Cubic CsRb3ClBr3 from first principles

The formula and the starting structure were drawn at random, so another structure may well be more stable.

How was it computed?
Structure relaxed by PBEsol in the program Quantum ESPRESSO. Also run on that structure: the hybrid PBE0 (VASP) and r2SCAN (GPAW). Relaxed separately: the machine-learned potential MACE-MPA-0.

Computing times, on virtual CPUs of a shared server
Method | k-points | One run
PBEsol (Quantum ESPRESSO) | 4×4×4 | 3.1 min on 2 CPUs
r2SCAN (GPAW) | 4×4×4 | not given
PBE0 (VASP) | 2×2×2 | not given
MACE-MPA-0 | n/a | under 1 s on 1 CPU
One run is the wall time to compute the 8-atom cell from scratch, at fixed geometry with those k-points, plus any analysis of its bands, orbitals and charges, which differs between methods.

The formation energy's elemental references include the Br2 molecule.

Where are the atoms?
data_CsRb3ClBr3
_symmetry_space_group_name_H-M 'Pm-3m'
_symmetry_Int_Tables_number 221
_cell_length_a 6.888
_cell_length_b 6.888
_cell_length_c 6.888
_cell_angle_alpha 90
_cell_angle_beta 90
_cell_angle_gamma 90
loop_
_atom_site_label
_atom_site_fract_x
_atom_site_fract_y
_atom_site_fract_z
Cl1 0 0 0
Br1 0 0.5 0.5
Rb1 0 0 0.5
Cs1 0.5 0.5 0.5

Cs has 6 Br at 3.44 Å; Rb has 4 Br at 3.44 and 2 Cl at 3.44 Å.

What is known of its stability?
At 0 K, PBEsol finds no imaginary vibration at the zone centre.

What does the calculation predict?
Property | Method and value
Band gap (eV) | PBEsol gives 4.19, PBE0 gives 6.23, r2SCAN gives 4.90
Formation energy (eV/atom) | PBEsol gives −1.894, MACE-MPA-0 gives −1.919
Volume per atom (Å³) | PBEsol gives 40.85, MACE-MPA-0 gives 43.51
Mean static permittivity | PBEsol gives 6.6
Bulk modulus (GPa) | MACE-MPA-0 gives 13
Mean electronic permittivity | PBEsol gives 2.55
Shear modulus (GPa) | MACE-MPA-0 gives 6
Debye temperature from elasticity (K) | MACE-MPA-0 gives 135
Highest TO phonon at Γ (cm⁻¹) | PBEsol gives 104, MACE-MPA-0 gives 103

In PBEsol the gap is direct; the valence edge is mainly Br p.